Relaxed structures from a DFT study of the Pt adatom on Al/Pt-terminated fluorite PtAl2(110)

They can include metastable forms and reference structures, such as a clean host or a free molecule. Learned potentials proposed many of the starting structures, and made any amorphous part.

A slab (Al40Pt21), relaxed in r2SCAN with the first 24 atoms held:
61
Lattice="8.3517 -5.9055 0 8.3517 5.9055 0 0 0 23" pbc="T T F"
Al 6.264 -4.429 6.5
Al 2.088 -1.476 6.5
Al 6.264 -1.476 6.5
Al 10.44 -1.476 6.5
Pt 0 0 6.5
Pt 4.176 0 6.5
Pt 8.352 0 6.5
Pt 12.528 0 6.5
Al 2.088 1.476 6.5
Al 6.264 1.476 6.5
Al 10.44 1.476 6.5
Al 6.264 4.429 6.5
Al 8.352 -4.429 8.588
Pt 6.264 -2.953 8.588
Pt 10.44 -2.953 8.588
Al 4.176 -1.476 8.588
Al 8.352 -1.476 8.588
Al 12.528 -1.476 8.588
Al 4.176 1.476 8.588
Al 8.352 1.476 8.588
Al 12.528 1.476 8.588
Pt 6.264 2.953 8.588
Pt 10.44 2.953 8.588
Al 8.352 4.429 8.588
Al 6.268 -4.41 10.688
Al 10.435 -4.425 10.667
Al 6.268 -1.495 10.688
Al 10.435 -1.48 10.667
Pt 0 0 10.667
Pt 4.176 -0.022 10.659
Pt 8.351 0 10.667
Pt 12.527 0.022 10.659
Al 6.268 1.481 10.667
Al 10.435 1.495 10.688
Al 6.268 4.425 10.667
Al 10.435 4.41 10.688
Al 12.527 -1.436 12.691
Al 4.175 1.437 12.691
Al 8.383 -4.431 12.755
Pt 6.287 -2.953 12.8
Pt 10.442 -2.953 12.753
Al 4.175 -1.488 12.774
Al 8.383 -1.475 12.755
Al 8.319 1.475 12.755
Al 12.527 1.488 12.774
Pt 6.26 2.953 12.753
Pt 10.415 2.953 12.8
Al 8.319 4.431 12.755
Al 2.117 -1.333 14.685
Al 6.233 -1.333 14.685
Al 10.468 1.333 14.685
Al 14.585 1.333 14.685
Pt 12.526 -0.069 14.776
Pt -0.001 0 14.779
Pt 8.351 0 14.779
Pt 4.175 0.069 14.776
Pt 4.175 2.953 14.837
Al 10.414 -1.456 14.885
Al 14.639 -1.456 14.885
Al 2.062 1.456 14.885
Al 6.287 1.456 14.885

A slab (Al40Pt21), relaxed in r2SCAN with the first 24 atoms held:
61
Lattice="8.3517 -5.9055 0 8.3517 5.9055 0 0 0 23" pbc="T T F"
Al 6.264 -4.429 6.5
Al 2.088 -1.476 6.5
Al 6.264 -1.476 6.5
Al 10.44 -1.476 6.5
Pt 0 0 6.5
Pt 4.176 0 6.5
Pt 8.352 0 6.5
Pt 12.528 0 6.5
Al 2.088 1.476 6.5
Al 6.264 1.476 6.5
Al 10.44 1.476 6.5
Al 6.264 4.429 6.5
Al 8.352 -4.429 8.588
Pt 6.264 -2.953 8.588
Pt 10.44 -2.953 8.588
Al 4.176 -1.476 8.588
Al 8.352 -1.476 8.588
Al 12.528 -1.476 8.588
Al 4.176 1.476 8.588
Al 8.352 1.476 8.588
Al 12.528 1.476 8.588
Pt 6.264 2.953 8.588
Pt 10.44 2.953 8.588
Al 8.352 4.429 8.588
Al 10.449 -1.466 10.637
Pt 8.354 0.027 10.646
Al 2.09 1.461 10.62
Al 14.622 1.465 10.647
Al 6.254 -1.471 10.653
Pt 4.168 0.005 10.701
Pt 12.537 0.008 10.66
Al 6.254 1.492 10.705
Al 10.447 1.514 10.718
Al 6.267 4.385 10.712
Al 10.447 4.394 10.722
Pt 8.358 5.867 10.661
Pt 10.438 -2.936 12.619
Al 8.349 -1.514 12.618
Al 8.359 -4.438 12.66
Pt 6.26 -2.971 12.73
Al 12.547 -1.503 12.71
Al 12.514 1.474 12.749
Al 4.203 -1.478 12.785
Al 8.391 1.425 12.77
Al 4.133 1.475 12.849
Pt 6.294 2.896 12.849
Al 8.334 4.439 12.791
Pt 10.433 2.979 12.888
Al 14.641 -1.285 14.646
Al 2.024 -1.051 14.62
Al 6.437 1.167 14.648
Al 10.377 1.187 14.644
Pt 8.226 -5.691 14.778
Pt 8.44 -0.407 14.801
Pt 4.288 -0.035 14.821
Pt 12.504 -0.045 14.758
Al 10.697 -1.73 14.915
Al 6.19 -1.568 14.885
Al 14.423 1.504 14.884
Pt 10.548 -4.256 14.986
Al 8.404 -3.07 15.372

A slab (Al40Pt21), relaxed in r2SCAN with the first 24 atoms held:
61
Lattice="8.3517 -5.9055 0 8.3517 5.9055 0 0 0 23" pbc="T T F"
Al 6.264 -4.429 6.5
Al 2.088 -1.476 6.5
Al 6.264 -1.476 6.5
Al 10.44 -1.476 6.5
Pt 0 0 6.5
Pt 4.176 0 6.5
Pt 8.352 0 6.5
Pt 12.528 0 6.5
Al 2.088 1.476 6.5
Al 6.264 1.476 6.5
Al 10.44 1.476 6.5
Al 6.264 4.429 6.5
Al 8.352 -4.429 8.588
Pt 6.264 -2.953 8.588
Pt 10.44 -2.953 8.588
Al 4.176 -1.476 8.588
Al 8.352 -1.476 8.588
Al 12.528 -1.476 8.588
Al 4.176 1.476 8.588
Al 8.352 1.476 8.588
Al 12.528 1.476 8.588
Pt 6.264 2.953 8.588
Pt 10.44 2.953 8.588
Al 8.352 4.429 8.588
Al 6.268 -4.42 10.681
Al 10.439 -4.422 10.68
Al 6.259 -1.486 10.681
Al 10.439 -1.485 10.673
Pt 0.004 0 10.661
Pt 4.171 0 10.66
Pt 8.35 0 10.656
Pt 12.528 0 10.656
Al 6.259 1.486 10.681
Al 10.439 1.485 10.674
Al 6.268 4.42 10.681
Al 10.439 4.421 10.681
Al 8.352 -1.468 12.733
Al 12.525 -1.469 12.733
Al 8.352 1.469 12.733
Al 12.526 1.469 12.733
Al 8.341 -4.459 12.751
Pt 6.263 -2.953 12.807
Pt 10.439 -2.956 12.799
Al 4.185 -1.447 12.751
Al 4.185 1.446 12.751
Pt 6.263 2.953 12.807
Pt 10.439 2.956 12.8
Al 8.341 4.459 12.751
Al 6.261 -1.376 14.732
Al 10.438 -1.375 14.743
Al 14.616 -1.376 14.732
Al 6.261 1.375 14.731
Al 10.438 1.373 14.739
Al 14.616 1.376 14.731
Al 10.438 -4.394 14.767
Pt 4.193 0 14.829
Pt 8.347 -0.001 14.766
Pt 12.53 -0.001 14.766
Pt 16.684 0 14.829
Al 10.438 4.395 14.766
Pt 2.087 0 16.588
